Relaxed structures from a DFT study of an adlayer of atomic Si on Si-terminated IrSi(011) (axes b < a < c)

They can include metastable forms and reference structures, such as a clean host or a free molecule. Learned potentials proposed many of the starting structures, and made any amorphous part.

A slab (Ir48Si60), relaxed in rev-vdW-DF2 with the first 48 atoms held:
108
Lattice="13.176 0 0 -5.5698 11.9409 0 0 0 22.5" pbc="T T F"
Si 6.923 2.416 6
Si -0.296 2.818 6
Si 2.237 5.401 6
Si 8.194 5.803 6
Si -2.449 8.386 6
Si 3.507 8.788 6
Si 6.04 11.371 6
Si -1.179 11.774 6
Ir 0.398 0.6 6.788
Ir 4.62 2.107 6.788
Ir 8.888 3.585 6.788
Ir -0.066 5.092 6.788
Ir 4.201 6.571 6.788
Ir 8.423 8.078 6.788
Ir -0.485 9.556 6.788
Ir 3.737 11.063 6.788
Ir 6.696 0.194 7.05
Ir 10.963 1.672 7.05
Ir 2.009 3.179 7.05
Ir 6.277 4.657 7.05
Ir -2.677 6.164 7.05
Ir 1.59 7.643 7.05
Ir 5.812 9.15 7.05
Ir -3.096 10.628 7.05
Si 2.703 0.961 7.837
Si 8.66 1.364 7.837
Si 11.193 3.947 7.837
Si 3.973 4.349 7.837
Si 6.506 6.932 7.837
Si -0.713 7.334 7.837
Si 1.82 9.917 7.837
Si 7.777 10.319 7.837
Si 12.434 0.724 8.916
Si 5.215 1.126 8.916
Si 7.747 3.709 8.916
Si 0.528 4.111 8.916
Si 3.061 6.694 8.916
Si 9.018 7.096 8.916
Si -1.625 9.68 8.916
Si 4.331 10.082 8.916
Ir 10.131 0.415 9.704
Ir 1.222 1.894 9.704
Ir 5.444 3.401 9.704
Ir 9.712 4.879 9.704
Ir 0.758 6.386 9.704
Ir 5.025 7.864 9.704
Ir -3.929 9.371 9.704
Ir 0.339 10.849 9.704
Ir 7.533 1.517 9.954
Ir -1.381 2.982 10.029
Ir 2.847 4.503 9.954
Ir 7.109 5.967 10.029
Ir -1.84 7.488 9.954
Ir 2.422 8.952 10.029
Ir 6.65 10.473 9.954
Ir -2.264 11.937 10.028
Si 3.522 2.297 10.725
Si 9.514 2.64 10.727
Si -1.165 5.282 10.725
Si 4.828 5.626 10.727
Si 7.325 8.267 10.725
Si 0.141 8.611 10.726
Si 2.639 11.252 10.725
Si -4.545 11.596 10.726
Si 0.057 1.995 11.81
Si 6.027 2.49 11.831
Si 8.546 4.98 11.809
Si 1.341 5.475 11.831
Si 3.86 7.965 11.81
Si -3.346 8.46 11.831
Si -0.827 10.95 11.809
Si 5.144 11.446 11.831
Ir 6.741 0.228 12.542
Ir 2.055 3.214 12.542
Ir -2.632 6.199 12.542
Ir 5.858 9.184 12.542
Ir 8.309 2.729 12.825
Ir 3.623 5.715 12.825
Ir -1.064 8.7 12.824
Ir 7.426 11.685 12.825
Ir 4.087 1.217 12.87
Ir 10.966 1.702 12.886
Ir -0.599 4.202 12.87
Ir 6.28 4.687 12.885
Ir 7.891 7.188 12.87
Ir 1.594 7.673 12.886
Ir 3.204 10.173 12.87
Ir -3.093 10.658 12.886
Si 1.773 1.002 13.591
Si 10.263 3.987 13.591
Si 5.577 6.972 13.591
Si 0.89 9.957 13.591
Si 9.09 0.456 13.734
Si 4.403 3.441 13.734
Si -0.283 6.426 13.734
Si 8.206 9.412 13.734
Si 5.4 0.153 14.636
Si 0.714 3.139 14.636
Si 9.204 6.124 14.636
Si 4.518 9.11 14.636
Si 12.195 0.994 14.826
Si 7.508 3.979 14.826
Si 2.823 6.964 14.826
Si -1.864 9.949 14.826
Si 7.43 1.445 14.985
Si 2.744 4.431 14.986
Si -1.942 7.416 14.986
Si 6.547 10.402 14.986

A slab (Ir48Si60), relaxed in rev-vdW-DF2 with the first 48 atoms held:
108
Lattice="13.176 0 0 -5.5698 11.9409 0 0 0 22.5" pbc="T T F"
Si 6.923 2.416 6
Si -0.296 2.818 6
Si 2.237 5.401 6
Si 8.194 5.803 6
Si -2.449 8.386 6
Si 3.507 8.788 6
Si 6.04 11.371 6
Si -1.179 11.774 6
Ir 0.398 0.6 6.788
Ir 4.62 2.107 6.788
Ir 8.888 3.585 6.788
Ir -0.066 5.092 6.788
Ir 4.201 6.571 6.788
Ir 8.423 8.078 6.788
Ir -0.485 9.556 6.788
Ir 3.737 11.063 6.788
Ir 6.696 0.194 7.05
Ir 10.963 1.672 7.05
Ir 2.009 3.179 7.05
Ir 6.277 4.657 7.05
Ir -2.677 6.164 7.05
Ir 1.59 7.643 7.05
Ir 5.812 9.15 7.05
Ir -3.096 10.628 7.05
Si 2.703 0.961 7.837
Si 8.66 1.364 7.837
Si 11.193 3.947 7.837
Si 3.973 4.349 7.837
Si 6.506 6.932 7.837
Si -0.713 7.334 7.837
Si 1.82 9.917 7.837
Si 7.777 10.319 7.837
Si 12.434 0.724 8.916
Si 5.215 1.126 8.916
Si 7.747 3.709 8.916
Si 0.528 4.111 8.916
Si 3.061 6.694 8.916
Si 9.018 7.096 8.916
Si -1.625 9.68 8.916
Si 4.331 10.082 8.916
Ir 10.131 0.415 9.704
Ir 1.222 1.894 9.704
Ir 5.444 3.401 9.704
Ir 9.712 4.879 9.704
Ir 0.758 6.386 9.704
Ir 5.025 7.864 9.704
Ir -3.929 9.371 9.704
Ir 0.339 10.849 9.704
Ir 7.519 1.503 9.927
Ir 7.123 5.977 9.946
Ir -1.844 7.491 9.938
Ir 6.645 10.459 9.944
Ir 2.844 4.504 9.959
Ir 2.419 8.947 10.012
Ir -2.268 11.936 10.015
Ir -1.383 2.975 10.055
Si 3.515 2.293 10.727
Si -1.181 5.288 10.705
Si 4.877 5.6 10.715
Si 7.337 8.239 10.732
Si 0.14 8.605 10.709
Si 2.646 11.249 10.701
Si -4.543 11.597 10.696
Si 9.497 2.631 10.751
Si 6.021 2.433 11.84
Si 8.525 4.953 11.842
Si 1.283 5.418 11.828
Si 3.814 7.926 11.783
Si -3.376 8.443 11.833
Si -0.882 10.928 11.793
Si 5.114 11.427 11.828
Si 0.052 1.957 11.856
Ir 6.713 0.171 12.464
Ir -2.655 6.198 12.486
Ir 5.815 9.127 12.508
Ir 2.02 3.165 12.563
Ir 6.191 4.71 12.616
Ir 3.543 5.687 12.729
Ir 7.394 11.611 12.724
Ir 8.299 2.73 12.807
Ir -0.663 4.173 12.839
Ir -1.081 8.694 12.779
Ir 3.182 10.13 12.833
Ir 4.06 1.181 12.859
Ir 10.943 1.664 12.909
Ir 7.88 7.17 12.899
Ir 1.552 7.652 12.868
Ir -3.125 10.648 12.872
Si 5.567 6.875 13.53
Si 0.86 9.932 13.554
Si 4.411 3.456 13.664
Si 10.195 3.979 13.678
Si -0.316 6.402 13.714
Si 8.166 9.397 13.707
Si 9.104 0.385 13.784
Si 1.755 0.944 13.771
Si 5.363 0.103 14.608
Si 0.758 3.444 14.64
Si 9.215 6.05 14.639
Si 4.477 9.01 14.585
Si 12.163 0.754 14.734
Si 7.32 1.489 14.721
Si 2.915 6.989 14.726
Si -1.895 9.931 14.789
Si -2.004 7.397 14.883
Si 2.847 4.552 15.012
Si 6.456 10.275 15.002
Si 0.854 1.5 15.986

A slab (Ir48Si60), relaxed in rev-vdW-DF2 with the first 48 atoms held:
108
Lattice="13.176 0 0 -5.5698 11.9409 0 0 0 22.5" pbc="T T F"
Si 6.923 2.416 6
Si -0.296 2.818 6
Si 2.237 5.401 6
Si 8.194 5.803 6
Si -2.449 8.386 6
Si 3.507 8.788 6
Si 6.04 11.371 6
Si -1.179 11.774 6
Ir 0.398 0.6 6.788
Ir 4.62 2.107 6.788
Ir 8.888 3.585 6.788
Ir -0.066 5.092 6.788
Ir 4.201 6.571 6.788
Ir 8.423 8.078 6.788
Ir -0.485 9.556 6.788
Ir 3.737 11.063 6.788
Ir 6.696 0.194 7.05
Ir 10.963 1.672 7.05
Ir 2.009 3.179 7.05
Ir 6.277 4.657 7.05
Ir -2.677 6.164 7.05
Ir 1.59 7.643 7.05
Ir 5.812 9.15 7.05
Ir -3.096 10.628 7.05
Si 2.703 0.961 7.837
Si 8.66 1.364 7.837
Si 11.193 3.947 7.837
Si 3.973 4.349 7.837
Si 6.506 6.932 7.837
Si -0.713 7.334 7.837
Si 1.82 9.917 7.837
Si 7.777 10.319 7.837
Si 12.434 0.724 8.916
Si 5.215 1.126 8.916
Si 7.747 3.709 8.916
Si 0.528 4.111 8.916
Si 3.061 6.694 8.916
Si 9.018 7.096 8.916
Si -1.625 9.68 8.916
Si 4.331 10.082 8.916
Ir 10.131 0.415 9.704
Ir 1.222 1.894 9.704
Ir 5.444 3.401 9.704
Ir 9.712 4.879 9.704
Ir 0.758 6.386 9.704
Ir 5.025 7.864 9.704
Ir -3.929 9.371 9.704
Ir 0.339 10.849 9.704
Ir 3.314 0.001 10.015
Ir 7.537 1.523 9.968
Ir -1.381 2.982 10.013
Ir 2.845 4.498 9.982
Ir 7.116 5.974 10.022
Ir -1.835 7.489 9.968
Ir 6.644 10.471 9.954
Ir 2.433 8.968 10.063
Si 3.496 2.29 10.747
Si 9.531 2.639 10.73
Si -1.169 5.275 10.737
Si 4.839 5.641 10.71
Si 7.318 8.27 10.74
Si 0.148 8.623 10.727
Si 2.626 11.271 10.741
Si -4.529 11.601 10.673
Si 0.075 2.035 11.81
Si 6.05 2.496 11.829
Si 8.556 5.005 11.81
Si 3.896 7.98 11.841
Si -3.351 8.475 11.845
Si -0.811 10.987 11.82
Si 5.122 11.455 11.835
Si 1.336 5.466 11.86
Ir 6.731 0.257 12.61
Ir -2.633 6.211 12.582
Ir 5.842 9.175 12.567
Ir 2.028 3.22 12.685
Ir 7.407 11.645 12.694
Ir 8.312 2.731 12.813
Ir 3.603 5.705 12.773
Ir -1.07 8.701 12.808
Ir 4.094 1.268 12.933
Ir 11.009 1.73 12.915
Ir -0.591 4.241 12.901
Ir 6.295 4.729 12.867
Ir 7.898 7.218 12.896
Ir 1.599 7.697 12.909
Ir 3.202 10.212 12.884
Ir -3.079 10.691 12.873
Si 4.333 3.541 13.49
Si 1.728 0.986 13.559
Si 10.259 3.99 13.576
Si 0.88 9.966 13.61
Si 8.159 9.473 13.706
Si 9.129 0.494 13.765
Si -0.285 6.462 13.752
Si 5.618 6.978 13.773
Si 3.041 7.063 14.623
Si 5.403 0.191 14.693
Si 12.53 1.091 14.683
Si 9.195 6.167 14.66
Si 4.689 9.532 14.674
Si 0.762 3.295 14.782
Si 7.541 4.002 14.795
Si -1.848 9.963 14.797
Si 7.461 1.468 15.027
Si -1.935 7.449 15.022
Si 6.728 10.682 15.131
Si 4.817 7.549 16.029

A slab (Ir48Si64), relaxed in rev-vdW-DF2 with the first 48 atoms held:
112
Lattice="13.176 0 0 -5.5698 11.9409 0 0 0 22.5" pbc="T T F"
Si 6.923 2.416 6
Si -0.296 2.818 6
Si 2.237 5.401 6
Si 8.194 5.803 6
Si -2.449 8.386 6
Si 3.507 8.788 6
Si 6.04 11.371 6
Si -1.179 11.774 6
Ir 0.398 0.6 6.788
Ir 4.62 2.107 6.788
Ir 8.888 3.585 6.788
Ir -0.066 5.092 6.788
Ir 4.201 6.571 6.788
Ir 8.423 8.078 6.788
Ir -0.485 9.556 6.788
Ir 3.737 11.063 6.788
Ir 6.696 0.194 7.05
Ir 10.963 1.672 7.05
Ir 2.009 3.179 7.05
Ir 6.277 4.657 7.05
Ir -2.677 6.164 7.05
Ir 1.59 7.643 7.05
Ir 5.812 9.15 7.05
Ir -3.096 10.628 7.05
Si 2.703 0.961 7.837
Si 8.66 1.364 7.837
Si 11.193 3.947 7.837
Si 3.973 4.349 7.837
Si 6.506 6.932 7.837
Si -0.713 7.334 7.837
Si 1.82 9.917 7.837
Si 7.777 10.319 7.837
Si 12.434 0.724 8.916
Si 5.215 1.126 8.916
Si 7.747 3.709 8.916
Si 0.528 4.111 8.916
Si 3.061 6.694 8.916
Si 9.018 7.096 8.916
Si -1.625 9.68 8.916
Si 4.331 10.082 8.916
Ir 10.131 0.415 9.704
Ir 1.222 1.894 9.704
Ir 5.444 3.401 9.704
Ir 9.712 4.879 9.704
Ir 0.758 6.386 9.704
Ir 5.025 7.864 9.704
Ir -3.929 9.371 9.704
Ir 0.339 10.849 9.704
Ir 7.542 1.506 9.947
Ir -1.844 7.479 9.944
Ir 3.316 0.009 10.002
Ir -1.371 2.999 10.028
Ir 2.843 4.494 9.983
Ir 2.41 8.933 9.972
Ir 6.649 10.482 9.955
Ir 7.132 5.985 10.062
Si 9.531 2.649 10.711
Si 4.85 5.639 10.697
Si 7.313 8.288 10.724
Si -4.537 11.619 10.696
Si 3.507 2.291 10.766
Si -1.187 5.294 10.758
Si 0.152 8.602 10.765
Si 2.651 11.202 10.797
Si 0.076 2.055 11.818
Si 6.03 2.494 11.824
Si 3.853 7.994 11.839
Si -3.332 8.426 11.817
Si -0.788 10.982 11.799
Si 8.598 5.008 11.863
Si 1.329 5.492 11.854
Si 5.126 11.458 11.859
Ir 5.815 9.176 12.532
Ir 6.748 0.276 12.551
Ir -2.627 6.26 12.635
Ir 8.326 2.735 12.75
Ir 2.019 3.23 12.702
Ir 3.605 5.673 12.707
Ir -3.11 10.649 12.71
Ir 7.434 11.693 12.778
Ir 4.09 1.264 12.889
Ir 10.993 1.759 12.868
Ir -0.621 4.284 12.937
Ir 6.282 4.7 12.855
Ir 7.859 7.221 12.877
Ir 1.626 7.724 12.94
Ir -1.009 8.768 12.867
Ir 3.23 10.291 13.041
Si 9.1 0.582 13.745
Si 1.776 0.978 13.652
Si 4.38 3.5 13.7
Si -0.307 6.513 13.725
Si 5.563 6.946 13.73
Si 8.138 9.485 13.655
Si 0.858 10.055 13.724
Si 10.251 3.99 13.808
Si 5.525 0.183 14.703
Si 12.372 1.116 14.704
Si 0.593 3.188 14.704
Si 7.467 3.845 14.73
Si 9.218 6.443 14.679
Si 4.866 9.534 14.712
Si -2.131 9.875 14.722
Si 2.849 6.615 14.775
Si 7.437 1.475 15.091
Si -1.886 7.522 15.142
Si 2.695 4.249 15.174
Si 2.474 9.016 15.326
Si 6.859 10.712 15.259
Si 3.249 0.22 15.474
Si 9.312 4.526 16.032
Si 4.734 7.485 15.99

A slab (Ir48Si64), relaxed in rev-vdW-DF2 with the first 48 atoms held:
112
Lattice="13.176 0 0 -5.5698 11.9409 0 0 0 22.5" pbc="T T F"
Si 6.923 2.416 6
Si -0.296 2.818 6
Si 2.237 5.401 6
Si 8.194 5.803 6
Si -2.449 8.386 6
Si 3.507 8.788 6
Si 6.04 11.371 6
Si -1.179 11.774 6
Ir 0.398 0.6 6.788
Ir 4.62 2.107 6.788
Ir 8.888 3.585 6.788
Ir -0.066 5.092 6.788
Ir 4.201 6.571 6.788
Ir 8.423 8.078 6.788
Ir -0.485 9.556 6.788
Ir 3.737 11.063 6.788
Ir 6.696 0.194 7.05
Ir 10.963 1.672 7.05
Ir 2.009 3.179 7.05
Ir 6.277 4.657 7.05
Ir -2.677 6.164 7.05
Ir 1.59 7.643 7.05
Ir 5.812 9.15 7.05
Ir -3.096 10.628 7.05
Si 2.703 0.961 7.837
Si 8.66 1.364 7.837
Si 11.193 3.947 7.837
Si 3.973 4.349 7.837
Si 6.506 6.932 7.837
Si -0.713 7.334 7.837
Si 1.82 9.917 7.837
Si 7.777 10.319 7.837
Si 12.434 0.724 8.916
Si 5.215 1.126 8.916
Si 7.747 3.709 8.916
Si 0.528 4.111 8.916
Si 3.061 6.694 8.916
Si 9.018 7.096 8.916
Si -1.625 9.68 8.916
Si 4.331 10.082 8.916
Ir 10.131 0.415 9.704
Ir 1.222 1.894 9.704
Ir 5.444 3.401 9.704
Ir 9.712 4.879 9.704
Ir 0.758 6.386 9.704
Ir 5.025 7.864 9.704
Ir -3.929 9.371 9.704
Ir 0.339 10.849 9.704
Ir 3.318 0.018 9.988
Ir 7.551 1.521 9.957
Ir -1.374 2.99 10.005
Ir 2.851 4.508 9.997
Ir 7.114 5.963 9.984
Ir -1.842 7.477 9.95
Ir 2.39 8.927 9.968
Ir 6.667 10.488 9.955
Si 9.53 2.653 10.716
Si 4.855 5.644 10.708
Si 7.33 8.258 10.717
Si 3.509 2.302 10.763
Si -1.179 5.287 10.763
Si 0.129 8.606 10.843
Si 2.664 11.193 10.803
Si -4.531 11.623 10.761
Si 0.114 2.103 11.822
Si 6.061 2.563 11.84
Si 8.586 5.105 11.809
Si 3.841 8.038 11.823
Si -3.266 8.507 11.83
Si -0.739 11.028 11.829
Si 1.355 5.551 11.857
Si 5.165 11.491 11.867
Ir 6.795 0.318 12.539
Ir 5.824 9.185 12.471
Ir 2.051 3.274 12.735
Ir 3.624 5.724 12.726
Ir -2.608 6.321 12.673
Ir -3.027 10.786 12.71
Ir 8.348 2.809 12.812
Ir 4.157 1.342 12.886
Ir 11.027 1.809 12.851
Ir 6.328 4.794 12.877
Ir 7.898 7.289 12.904
Ir 7.457 11.742 12.89
Ir -0.563 4.362 12.965
Ir 1.658 7.801 12.975
Ir -0.982 8.848 12.987
Ir 3.274 10.359 13.096
Si 10.289 4.067 13.554
Si 8.186 9.548 13.609
Si 1.804 1.055 13.679
Si 4.428 3.571 13.707
Si -0.261 6.585 13.726
Si 5.572 7.02 13.715
Si 9.115 0.659 13.774
Si 0.874 10.171 13.8
Si 5.673 0.444 14.702
Si 0.644 3.276 14.749
Si 7.688 4.159 14.745
Si 9.155 6.289 14.727
Si 4.968 9.596 14.684
Si 12.353 1.249 14.76
Si 2.904 6.692 14.798
Si -2.66 9.676 14.865
Si 3.307 0.063 15.227
Si 7.621 1.758 15.218
Si 2.762 4.321 15.203
Si -1.888 7.374 15.198
Si 2.545 9.093 15.305
Si 6.855 10.863 15.363
Si 4.803 7.572 16.001
Si 8.404 9.054 15.996

A slab (Ir48Si64), relaxed in rev-vdW-DF2 with the first 48 atoms held:
112
Lattice="13.176 0 0 -5.5698 11.9409 0 0 0 22.5" pbc="T T F"
Si 6.923 2.416 6
Si -0.296 2.818 6
Si 2.237 5.401 6
Si 8.194 5.803 6
Si -2.449 8.386 6
Si 3.507 8.788 6
Si 6.04 11.371 6
Si -1.179 11.774 6
Ir 0.398 0.6 6.788
Ir 4.62 2.107 6.788
Ir 8.888 3.585 6.788
Ir -0.066 5.092 6.788
Ir 4.201 6.571 6.788
Ir 8.423 8.078 6.788
Ir -0.485 9.556 6.788
Ir 3.737 11.063 6.788
Ir 6.696 0.194 7.05
Ir 10.963 1.672 7.05
Ir 2.009 3.179 7.05
Ir 6.277 4.657 7.05
Ir -2.677 6.164 7.05
Ir 1.59 7.643 7.05
Ir 5.812 9.15 7.05
Ir -3.096 10.628 7.05
Si 2.703 0.961 7.837
Si 8.66 1.364 7.837
Si 11.193 3.947 7.837
Si 3.973 4.349 7.837
Si 6.506 6.932 7.837
Si -0.713 7.334 7.837
Si 1.82 9.917 7.837
Si 7.777 10.319 7.837
Si 12.434 0.724 8.916
Si 5.215 1.126 8.916
Si 7.747 3.709 8.916
Si 0.528 4.111 8.916
Si 3.061 6.694 8.916
Si 9.018 7.096 8.916
Si -1.625 9.68 8.916
Si 4.331 10.082 8.916
Ir 10.131 0.415 9.704
Ir 1.222 1.894 9.704
Ir 5.444 3.401 9.704
Ir 9.712 4.879 9.704
Ir 0.758 6.386 9.704
Ir 5.025 7.864 9.704
Ir -3.929 9.371 9.704
Ir 0.339 10.849 9.704
Ir 2.834 4.486 9.942
Ir 3.313 0.004 10.012
Ir 7.528 1.516 9.968
Ir -1.838 7.48 9.971
Ir 2.432 8.963 10.043
Ir 6.64 10.469 9.961
Ir -1.358 3 10.07
Ir 7.127 5.969 10.059
Si 3.5 2.302 10.745
Si 9.536 2.651 10.704
Si 4.829 5.618 10.733
Si 7.303 8.275 10.687
Si 0.151 8.624 10.713
Si 2.608 11.271 10.725
Si -4.532 11.614 10.687
Si -1.189 5.292 10.751
Si 6.018 2.489 11.841
Si 1.371 5.436 11.83
Si 3.874 7.951 11.81
Si -3.321 8.421 11.817
Si -0.811 10.992 11.805
Si 5.121 11.428 11.828
Si 0.105 2.002 11.864
Si 8.623 4.958 11.874
Ir 6.701 0.247 12.643
Ir 2.056 3.237 12.636
Ir 5.805 9.187 12.621
Ir 8.322 2.658 12.734
Ir -2.665 6.199 12.711
Ir 7.423 11.644 12.732
Ir 3.676 5.73 12.84
Ir 7.866 7.21 12.756
Ir 1.565 7.681 12.815
Ir -1.07 8.726 12.784
Ir 3.151 10.175 12.839
Ir -3.084 10.703 12.803
Ir 4.061 1.267 12.899
Ir 10.982 1.66 12.898
Ir -0.617 4.188 12.889
Ir 6.332 4.676 12.906
Si 8.201 9.467 13.502
Si -0.356 6.459 13.557
Si 9.059 0.455 13.715
Si 4.397 3.486 13.737
Si 5.664 6.914 13.698
Si 0.888 9.961 13.688
Si 1.765 0.983 13.781
Si 10.273 3.88 13.797
Si 4.339 9.102 14.629
Si 5.324 0.259 14.685
Si 12.203 0.778 14.749
Si 0.8 3.471 14.713
Si 7.57 3.789 14.746
Si -1.738 10.189 14.677
Si 2.997 6.982 14.818
Si 9.51 6.544 14.921
Si 6.396 10.231 14.965
Si 7.417 1.376 15.093
Si 2.893 4.562 15.173
Si -1.626 7.847 15.218
Si 7.42 7.77 15.291
Si 0.915 8.112 15.286
Si 0.887 1.491 16.017
Si 9.467 4.443 16.012

A slab (Ir48Si68), relaxed in rev-vdW-DF2 with the first 48 atoms held:
116
Lattice="13.176 0 0 -5.5698 11.9409 0 0 0 22.5" pbc="T T F"
Si 6.923 2.416 6
Si -0.296 2.818 6
Si 2.237 5.401 6
Si 8.194 5.803 6
Si -2.449 8.386 6
Si 3.507 8.788 6
Si 6.04 11.371 6
Si -1.179 11.774 6
Ir 0.398 0.6 6.788
Ir 4.62 2.107 6.788
Ir 8.888 3.585 6.788
Ir -0.066 5.092 6.788
Ir 4.201 6.571 6.788
Ir 8.423 8.078 6.788
Ir -0.485 9.556 6.788
Ir 3.737 11.063 6.788
Ir 6.696 0.194 7.05
Ir 10.963 1.672 7.05
Ir 2.009 3.179 7.05
Ir 6.277 4.657 7.05
Ir -2.677 6.164 7.05
Ir 1.59 7.643 7.05
Ir 5.812 9.15 7.05
Ir -3.096 10.628 7.05
Si 2.703 0.961 7.837
Si 8.66 1.364 7.837
Si 11.193 3.947 7.837
Si 3.973 4.349 7.837
Si 6.506 6.932 7.837
Si -0.713 7.334 7.837
Si 1.82 9.917 7.837
Si 7.777 10.319 7.837
Si 12.434 0.724 8.916
Si 5.215 1.126 8.916
Si 7.747 3.709 8.916
Si 0.528 4.111 8.916
Si 3.061 6.694 8.916
Si 9.018 7.096 8.916
Si -1.625 9.68 8.916
Si 4.331 10.082 8.916
Ir 10.131 0.415 9.704
Ir 1.222 1.894 9.704
Ir 5.444 3.401 9.704
Ir 9.712 4.879 9.704
Ir 0.758 6.386 9.704
Ir 5.025 7.864 9.704
Ir -3.929 9.371 9.704
Ir 0.339 10.849 9.704
Ir 3.305 0.005 9.95
Ir 7.537 1.522 9.972
Ir -1.37 2.992 10.015
Ir 2.857 4.48 9.962
Ir 7.112 5.983 10.02
Ir -1.834 7.492 9.98
Ir 2.443 8.976 9.965
Ir 6.662 10.495 9.985
Si 9.539 2.65 10.713
Si 7.303 8.271 10.735
Si 0.167 8.639 10.679
Si -4.516 11.624 10.716
Si 3.53 2.251 10.838
Si -1.191 5.269 10.782
Si 4.842 5.609 10.826
Si 2.64 11.244 10.765
Si 0.099 2.105 11.842
Si 1.423 5.448 11.799
Si 3.938 8.022 11.814
Si -3.373 8.419 11.835
Si -0.858 11.069 11.802
Si 6.019 2.538 11.864
Si 8.602 5.014 11.851
Si 5.138 11.507 11.857
Ir 6.689 0.241 12.566
Ir 1.639 7.832 12.643
Ir 5.854 9.253 12.615
Ir 8.276 2.686 12.709
Ir 2.106 3.255 12.67
Ir -2.613 6.206 12.68
Ir -1.104 8.752 12.714
Ir -3.113 10.732 12.678
Ir 7.898 7.239 12.849
Ir 7.418 11.714 12.76
Ir 11.016 1.804 12.903
Ir 6.328 4.781 12.878
Ir 3.651 5.828 12.928
Ir -0.534 4.29 12.998
Ir 3.233 10.294 12.96
Ir 4.139 1.335 13.158
Si -0.267 6.603 13.369
Si 0.798 10.036 13.513
Si 8.181 9.52 13.607
Si 9.092 0.578 13.727
Si 1.723 1.042 13.658
Si 4.468 3.615 13.713
Si 10.259 4.002 13.703
Si 5.543 7.036 13.757
Si 4.682 9.146 14.748
Si 5.768 0.466 14.814
Si 12.21 0.919 14.757
Si 0.944 3.517 14.838
Si 8.139 3.91 14.826
Si 1.973 6.665 14.802
Si -2.204 6.904 15.047
Si 2.351 8.963 15.066
Si -2.999 10.54 15.149
Si 8.607 7.325 15.218
Si -1.252 9.052 15.184
Si 6.449 10.548 15.16
Si 7.76 1.652 15.312
Si 3.045 4.56 15.29
Si 6.827 5.801 15.414
Si -0.2 5.574 15.538
Si 3.21 0.781 15.628
Si 0.898 1.582 16.119
Si 0.567 10.253 16.056
Si 8.33 9.499 16.166

A slab (Ir48Si68), relaxed in rev-vdW-DF2 with the first 48 atoms held:
116
Lattice="13.176 0 0 -5.5698 11.9409 0 0 0 22.5" pbc="T T F"
Si 6.923 2.416 6
Si -0.296 2.818 6
Si 2.237 5.401 6
Si 8.194 5.803 6
Si -2.449 8.386 6
Si 3.507 8.788 6
Si 6.04 11.371 6
Si -1.179 11.774 6
Ir 0.398 0.6 6.788
Ir 4.62 2.107 6.788
Ir 8.888 3.585 6.788
Ir -0.066 5.092 6.788
Ir 4.201 6.571 6.788
Ir 8.423 8.078 6.788
Ir -0.485 9.556 6.788
Ir 3.737 11.063 6.788
Ir 6.696 0.194 7.05
Ir 10.963 1.672 7.05
Ir 2.009 3.179 7.05
Ir 6.277 4.657 7.05
Ir -2.677 6.164 7.05
Ir 1.59 7.643 7.05
Ir 5.812 9.15 7.05
Ir -3.096 10.628 7.05
Si 2.703 0.961 7.837
Si 8.66 1.364 7.837
Si 11.193 3.947 7.837
Si 3.973 4.349 7.837
Si 6.506 6.932 7.837
Si -0.713 7.334 7.837
Si 1.82 9.917 7.837
Si 7.777 10.319 7.837
Si 12.434 0.724 8.916
Si 5.215 1.126 8.916
Si 7.747 3.709 8.916
Si 0.528 4.111 8.916
Si 3.061 6.694 8.916
Si 9.018 7.096 8.916
Si -1.625 9.68 8.916
Si 4.331 10.082 8.916
Ir 10.131 0.415 9.704
Ir 1.222 1.894 9.704
Ir 5.444 3.401 9.704
Ir 9.712 4.879 9.704
Ir 0.758 6.386 9.704
Ir 5.025 7.864 9.704
Ir -3.929 9.371 9.704
Ir 0.339 10.849 9.704
Ir 7.127 5.995 9.95
Ir 3.306 0.002 9.979
Ir 7.539 1.501 9.962
Ir -1.383 2.983 10.036
Ir 2.833 4.478 9.977
Ir -1.821 7.526 9.997
Ir 2.441 8.979 10.004
Ir 6.649 10.466 9.981
Si -1.189 5.302 10.699
Si 4.807 5.652 10.693
Si 7.333 8.255 10.727
Si 0.186 8.619 10.731
Si 2.633 11.257 10.749
Si 3.52 2.266 10.776
Si 9.49 2.65 10.798
Si -4.545 11.603 10.78
Si 0.118 2.04 11.825
Si 6.069 2.42 11.802
Si 1.357 5.458 11.829
Si 3.911 7.977 11.819
Si -3.333 8.455 11.843
Si -0.759 11.058 11.826
Si 5.205 11.467 11.841
Si 8.619 5.045 11.854
Ir 6.295 4.721 12.417
Ir -2.594 6.244 12.565
Ir 6.809 0.291 12.73
Ir 2.082 3.243 12.704
Ir 5.849 9.162 12.668
Ir -3.052 10.707 12.718
Ir -0.601 4.21 12.79
Ir 3.664 5.723 12.802
Ir 1.654 7.716 12.756
Ir -1.03 8.749 12.779
Ir 4.176 1.312 12.904
Ir 10.994 1.763 12.914
Ir 7.911 7.246 12.875
Ir 3.257 10.212 12.883
Ir 8.362 2.857 12.978
Ir 7.469 11.749 12.964
Si 9.091 0.491 13.644
Si -0.375 6.533 13.596
Si 5.553 6.917 13.614
Si 0.881 9.974 13.597
Si 1.875 1.047 13.69
Si 4.5 3.559 13.723
Si 10.311 4.073 13.735
Si 8.222 9.52 13.662
Si 0.613 3.338 14.675
Si 6.721 3.932 14.669
Si 4.77 9.598 14.712
Si 12.463 1.258 14.872
Si 1.849 6.583 14.92
Si 5.799 0.293 14.952
Si -2.565 5.993 15.06
Si 2.548 8.846 15.122
Si -2.713 10.289 15.106
Si 2.719 4.353 15.177
Si 8.673 7.328 15.235
Si 7.592 1.819 15.271
Si 10.053 1.938 15.349
Si -0.926 8.79 15.326
Si 6.737 10.82 15.3
Si 3.443 0.596 15.481
Si 6.718 6.137 15.498
Si -0.457 6.587 16.086
Si 0.793 10.175 16.124
Si 8.534 9.48 16.213
